Relaxed structures: Pmc21 AlInN2(010) [wurtzite (10-10)] on P-3m1 HfS2(0001)

2 cells of AlInN2(010) on 3 of HfS2(0001), with [101] along [1-100]; the film is strained by +1.4% and −4.4% in the plane and +1.2% along its normal. The learned potential PET-MAD placed the film on the substrate, for up to three pairs of terminations. DFT then relaxed up to 6 Å on each side of the interface, with the rest of the substrate held and the rest of the film rigid, and the same atoms of each slab alone.

The strained slab of Pmc21 AlInN2(010) [wurtzite (10-10)] alone (16 Al, 16 In and 32 N atoms), relaxed in r2SCAN+rVV10:
64
Lattice="0 6.287 0 -5.4447 -3.1435 0 0 0 34.56" pbc="T T F"
N -1.153 1.091 6.68
N -3.876 2.662 6.68
In -0.138 2.849 6.843
In -2.86 4.42 6.843
Al -2.766 1.441 7.515
Al -0.044 6.156 7.515
N -3.706 -0.187 7.782
N -0.984 4.528 7.782
N -5.064 -2.538 9.274
N -2.341 2.177 9.274
Al -4.128 -0.918 9.501
Al -1.406 3.797 9.501
N -2.486 -1.216 10.379
N -5.208 0.355 10.379
In -1.395 0.671 10.422
In -4.118 2.243 10.422
N -1.127 1.13 12.523
N -3.85 2.702 12.523
In -0.042 3.019 12.456
In -2.764 4.591 12.456
Al -2.76 1.449 13.436
Al -0.037 6.164 13.436
N -3.705 -0.178 13.608
N -0.983 4.538 13.608
N -5.063 -2.533 15.116
N -2.34 2.182 15.116
Al -4.12 -0.907 15.291
Al -1.397 3.808 15.291
N -2.487 -1.225 16.204
N -5.209 0.346 16.204
In -1.4 0.662 16.268
In -4.122 2.234 16.268
In -0.042 3.019 18.29
In -2.764 4.591 18.29
N -1.127 1.13 18.357
N -3.85 2.702 18.357
Al -2.76 1.449 19.27
Al -0.037 6.164 19.27
N -3.705 -0.178 19.442
N -0.983 4.538 19.442
N -5.063 -2.533 20.95
N -2.34 2.182 20.95
Al -4.12 -0.907 21.125
Al -1.397 3.808 21.125
N -2.487 -1.225 22.038
N -5.209 0.346 22.038
In -1.4 0.662 22.102
In -4.122 2.234 22.102
In -0.032 3.033 24.13
In -2.754 4.605 24.13
N -1.121 1.145 24.175
N -3.843 2.717 24.175
Al -2.764 1.442 25.044
Al -0.042 6.157 25.044
N -3.701 -0.179 25.285
N -0.979 4.536 25.285
N -5.066 -2.549 26.771
N -2.344 2.166 26.771
Al -4.128 -0.922 27.037
Al -1.406 3.793 27.037
In -1.504 0.476 27.69
In -4.226 2.048 27.69
N -2.517 -1.273 27.881
N -5.239 0.299 27.881
